Relaxed structures: P63/mmc MoTe2(0001) on F-43m CdTe(111)A

7 cells of MoTe2(0001) on 4 of CdTe(111)A, with [1-540] along [10-1]; the film is strained by −1.6% and −1.6% in the plane and +1.4% along its normal. The learned potential PET-MAD placed the film on the substrate, for up to three pairs of terminations. DFT then relaxed up to 6 Å on each side of the interface, with the rest of the substrate held and the rest of the film rigid, and the same atoms of each slab alone.

The interface (24 Cd, 28 Mo and 80 Te atoms), relaxed in r2SCAN+rVV10:
132
Lattice="9.2304 0 0 -4.6152 7.9938 0 0 0 64" pbc="T T F"
Cd 4.575 2.646 7.739
Te 0.01 0.002 8.373
Te 6.877 3.972 8.546
Te 4.629 0.021 8.603
Te 2.324 4 8.603
Cd 2.152 1.244 9.627
Cd 7.095 1.246 9.622
Cd -0.046 5.311 9.614
Cd 4.617 5.52 9.623
Te 2.308 1.332 12.442
Te 6.923 1.332 12.442
Te 0 5.329 12.442
Te 4.615 5.329 12.442
Cd 0 2.665 13.384
Cd 4.615 2.665 13.384
Cd -2.308 6.662 13.384
Cd 2.308 6.662 13.384
Te 0 2.665 16.211
Te 4.615 2.665 16.211
Te -2.308 6.662 16.211
Te 2.308 6.662 16.211
Cd 0 0 17.153
Cd 4.615 0 17.153
Cd -2.308 3.997 17.153
Cd 2.308 3.997 17.153
Te 0 0 19.979
Te 4.615 0 19.979
Te -2.308 3.997 19.979
Te 2.308 3.997 19.979
Cd 2.308 1.332 20.921
Cd 6.923 1.332 20.921
Cd 0 5.329 20.921
Cd 4.615 5.329 20.921
Te 2.31 1.282 23.729
Te 6.928 1.279 23.73
Te 4.603 5.299 23.725
Te -0.026 5.278 23.768
Cd 4.622 2.629 24.615
Cd 0.01 2.596 24.703
Cd -2.335 6.623 24.721
Cd 2.296 6.606 24.698
Te 0.017 2.279 27.519
Te 4.629 2.6 27.456
Te -2.585 6.735 27.548
Te 2.543 6.71 27.513
Cd -2.1 4.024 27.682
Cd -0.012 7.714 27.665
Cd 2.14 4.004 27.753
Te 1.323 0.959 31.167
Te 4.614 2.096 31.212
Te -1.344 3.259 31.185
Te 1.98 4.383 31.176
Te 5.262 5.53 31.171
Te -0.65 6.684 31.182
Te 2.639 7.839 31.186
Mo 3.288 0.583 33.006
Mo 6.588 1.73 33.014
Mo 0.65 2.863 32.981
Mo 3.954 4.01 32.999
Mo -1.987 5.163 32.991
Mo 1.323 6.299 32.988
Mo 4.614 7.439 32.99
Te 1.309 0.968 34.809
Te 4.608 2.108 34.823
Te -1.318 3.26 34.808
Te 1.97 4.387 34.799
Te 5.272 5.536 34.809
Te -0.656 6.672 34.808
Te 2.64 7.813 34.814
Te 3.296 0.614 38.326
Te 6.593 1.755 38.326
Te 0.659 2.897 38.326
Te 3.955 4.039 38.326
Te -1.979 5.181 38.326
Te 1.318 6.323 38.326
Te 4.615 7.465 38.326
Mo 1.317 0.994 40.142
Mo 4.613 2.136 40.142
Mo -1.321 3.278 40.142
Mo 1.976 4.42 40.142
Mo 5.273 5.562 40.142
Mo -0.661 6.704 40.142
Mo 2.635 7.846 40.142
Te 3.296 0.613 41.958
Te 6.593 1.755 41.958
Te 0.659 2.897 41.958
Te 3.956 4.039 41.958
Te -1.978 5.181 41.958
Te 1.318 6.323 41.958
Te 4.615 7.465 41.958
Te 1.32 0.997 45.545
Te 4.617 2.139 45.545
Te -1.317 3.281 45.545
Te 1.98 4.423 45.545
Te 5.276 5.565 45.545
Te -0.658 6.707 45.545
Te 2.639 7.849 45.545
Mo 3.3 0.617 47.36
Mo 6.596 1.759 47.36
Mo 0.663 2.901 47.36
Mo 3.959 4.043 47.36
Mo -1.975 5.185 47.36
Mo 1.322 6.327 47.36
Mo 4.619 7.469 47.36
Te 1.321 0.996 49.177
Te 4.618 2.138 49.177
Te -1.316 3.28 49.177
Te 1.981 4.422 49.177
Te 5.277 5.564 49.177
Te -0.657 6.706 49.177
Te 2.64 7.848 49.177
Te 3.3 0.608 52.68
Te 6.596 1.75 52.68
Te 0.663 2.892 52.68
Te 3.959 4.034 52.68
Te -1.975 5.176 52.68
Te 1.322 6.317 52.68
Te 4.618 7.46 52.68
Mo 1.32 0.989 54.494
Mo 4.616 2.131 54.494
Mo -1.317 3.273 54.494
Mo 1.979 4.415 54.494
Mo 5.276 5.557 54.494
Mo -0.658 6.699 54.494
Mo 2.638 7.841 54.494
Te 3.301 0.607 56.302
Te 6.598 1.749 56.302
Te 0.664 2.891 56.302
Te 3.961 4.033 56.302
Te -1.973 5.175 56.302
Te 1.323 6.317 56.302
Te 4.62 7.459 56.302

The strained slab of P63/mmc MoTe2(0001) alone (28 Mo and 56 Te atoms), relaxed in r2SCAN+rVV10:
84
Lattice="9.2304 0 0 -4.6152 7.9938 0 0 0 38.4" pbc="T T F"
Te 1.323 0.921 6.657
Te 4.619 2.063 6.658
Te -1.314 3.208 6.657
Te 1.982 4.35 6.655
Te 5.278 5.491 6.657
Te -0.654 6.632 6.656
Te 2.643 7.775 6.658
Mo 3.301 0.543 8.466
Mo 6.597 1.686 8.467
Mo 0.664 2.828 8.467
Mo 3.959 3.97 8.466
Mo -1.975 5.112 8.467
Mo 1.323 6.254 8.466
Mo 4.619 7.396 8.467
Te 1.321 0.924 10.282
Te 4.618 2.065 10.28
Te -1.316 3.208 10.281
Te 1.981 4.35 10.28
Te 5.278 5.492 10.28
Te -0.656 6.632 10.28
Te 2.64 7.774 10.281
Te 3.298 0.534 13.769
Te 6.595 1.677 13.769
Te 0.661 2.818 13.769
Te 3.957 3.96 13.769
Te -1.977 5.102 13.769
Te 1.32 6.244 13.769
Te 4.617 7.386 13.769
Mo 1.319 0.915 15.584
Mo 4.615 2.057 15.584
Mo -1.319 3.199 15.584
Mo 1.978 4.341 15.584
Mo 5.274 5.483 15.584
Mo -0.659 6.625 15.584
Mo 2.637 7.767 15.584
Te 3.298 0.534 17.4
Te 6.595 1.676 17.4
Te 0.661 2.818 17.4
Te 3.958 3.96 17.4
Te -1.976 5.102 17.4
Te 1.32 6.244 17.4
Te 4.617 7.386 17.4
Te 1.322 0.918 20.988
Te 4.619 2.06 20.988
Te -1.315 3.202 20.988
Te 1.982 4.344 20.988
Te 5.278 5.486 20.988
Te -0.656 6.628 20.988
Te 2.641 7.77 20.988
Mo 3.302 0.538 22.803
Mo 6.598 1.68 22.803
Mo 0.664 2.822 22.803
Mo 3.961 3.964 22.803
Mo -1.973 5.106 22.803
Mo 1.324 6.248 22.803
Mo 4.62 7.39 22.803
Te 1.323 0.917 24.62
Te 4.62 2.059 24.62
Te -1.314 3.201 24.62
Te 1.983 4.343 24.62
Te 5.279 5.485 24.62
Te -0.655 6.627 24.62
Te 2.642 7.769 24.62
Te 3.302 0.529 28.123
Te 6.598 1.671 28.123
Te 0.664 2.813 28.123
Te 3.961 3.955 28.123
Te -1.973 5.097 28.123
Te 1.324 6.238 28.123
Te 4.62 7.38 28.123
Mo 1.322 0.91 29.937
Mo 4.618 2.052 29.937
Mo -1.316 3.194 29.937
Mo 1.981 4.336 29.937
Mo 5.277 5.478 29.937
Mo -0.656 6.62 29.937
Mo 2.64 7.762 29.937
Te 3.303 0.528 31.745
Te 6.6 1.67 31.745
Te 0.666 2.812 31.745
Te 3.962 3.954 31.745
Te -1.972 5.096 31.745
Te 1.325 6.238 31.745
Te 4.622 7.38 31.745

The interface (24 Cd, 28 Mo and 80 Te atoms), relaxed in r2SCAN+rVV10:
132
Lattice="9.2304 0 0 -4.6152 7.9938 0 0 0 64" pbc="T T F"
Te 4.694 0.045 6.978
Te 9.175 0.044 6.978
Te 6.935 3.925 6.974
Cd 2.319 0.763 8.182
Cd 6.935 1.339 8.201
Cd -0.489 5.624 8.183
Cd 5.13 5.624 8.188
Te 2.308 1.342 10.937
Te 0.007 5.325 10.94
Te 4.607 5.325 10.941
Te 6.923 1.333 11.018
Cd 0 2.665 11.897
Cd 4.615 2.665 11.897
Cd -2.308 6.662 11.897
Cd 2.308 6.662 11.897
Te 0 2.665 14.723
Te 4.615 2.665 14.723
Te -2.308 6.662 14.723
Te 2.308 6.662 14.723
Cd 0 0 15.665
Cd 4.615 0 15.665
Cd -2.308 3.997 15.665
Cd 2.308 3.997 15.665
Te 0 0 18.492
Te 4.615 0 18.492
Te -2.308 3.997 18.492
Te 2.308 3.997 18.492
Cd 2.308 1.332 19.434
Cd 6.923 1.332 19.434
Cd 0 5.329 19.434
Cd 4.615 5.329 19.434
Te 2.308 1.332 22.26
Te 6.923 1.332 22.26
Te 0 5.329 22.26
Te 4.615 5.329 22.26
Cd 4.617 2.658 23.085
Cd -2.3 6.664 23.091
Cd 2.304 6.664 23.079
Cd 0.005 2.657 23.509
Te 4.587 2.632 25.871
Te -2.337 6.595 25.881
Te 2.338 6.6 25.867
Cd 0.002 7.933 26.082
Te -0.016 2.616 26.565
Cd 6.693 4.049 27.191
Cd 2.497 4.067 27.201
Cd 4.617 7.694 27.213
Te 4.608 5.254 28.836
Te 2.512 0.069 31.925
Te 5.809 1.212 31.928
Te -0.124 2.353 31.925
Te 3.168 3.489 31.93
Te 6.487 4.631 31.945
Te 0.536 5.783 31.926
Te 3.818 6.942 31.951
Mo 0.544 0.458 33.749
Mo 3.835 1.588 33.744
Mo 1.191 3.877 33.742
Mo 4.493 5.018 33.73
Mo -1.435 6.164 33.748
Mo 7.135 2.722 33.751
Mo 1.842 7.305 33.754
Te 2.516 0.07 35.564
Te 5.805 1.214 35.568
Te -0.12 2.356 35.565
Te 3.174 3.5 35.552
Te 6.466 4.638 35.554
Te 0.534 5.776 35.566
Te 3.833 6.92 35.556
Te 0.533 0.46 39.079
Te 3.83 1.602 39.079
Te 7.126 2.744 39.079
Te 1.192 3.886 39.079
Te 4.489 5.028 39.079
Te -1.445 6.17 39.079
Te 1.852 7.312 39.079
Mo 2.51 0.078 40.895
Mo 5.807 1.22 40.895
Mo -0.127 2.362 40.895
Mo 3.17 3.504 40.895
Mo 6.466 4.646 40.895
Mo 0.532 5.788 40.895
Mo 3.829 6.93 40.895
Te 0.533 0.46 42.711
Te 3.83 1.602 42.711
Te 7.127 2.744 42.711
Te 1.193 3.886 42.711
Te 4.489 5.028 42.711
Te -1.445 6.17 42.711
Te 1.852 7.312 42.711
Te 2.51 0.083 46.298
Te 5.806 1.225 46.298
Te -0.128 2.367 46.298
Te 3.169 3.509 46.298
Te 6.466 4.651 46.298
Te 0.532 5.793 46.298
Te 3.828 6.935 46.298
Mo 0.532 0.465 48.114
Mo 3.829 1.607 48.114
Mo 7.125 2.749 48.114
Mo 1.191 3.891 48.114
Mo 4.488 5.033 48.114
Mo -1.446 6.175 48.114
Mo 1.851 7.317 48.114
Te 2.511 0.083 49.93
Te 5.807 1.225 49.93
Te -0.126 2.367 49.93
Te 3.17 3.509 49.93
Te 6.467 4.651 49.93
Te 0.533 5.793 49.93
Te 3.829 6.935 49.93
Te 0.54 0.46 53.434
Te 3.837 1.602 53.434
Te 7.133 2.744 53.434
Te 1.199 3.886 53.434
Te 4.496 5.028 53.434
Te -1.438 6.17 53.434
Te 1.858 7.312 53.434
Mo 2.516 0.078 55.248
Mo 5.813 1.22 55.248
Mo -0.121 2.362 55.248
Mo 3.176 3.504 55.248
Mo 6.472 4.646 55.248
Mo 0.538 5.788 55.248
Mo 3.835 6.93 55.248
Te 0.541 0.462 57.055
Te 3.837 1.603 57.055
Te 7.134 2.745 57.055
Te 1.2 3.887 57.055
Te 4.497 5.029 57.055
Te -1.437 6.171 57.055
Te 1.859 7.313 57.055
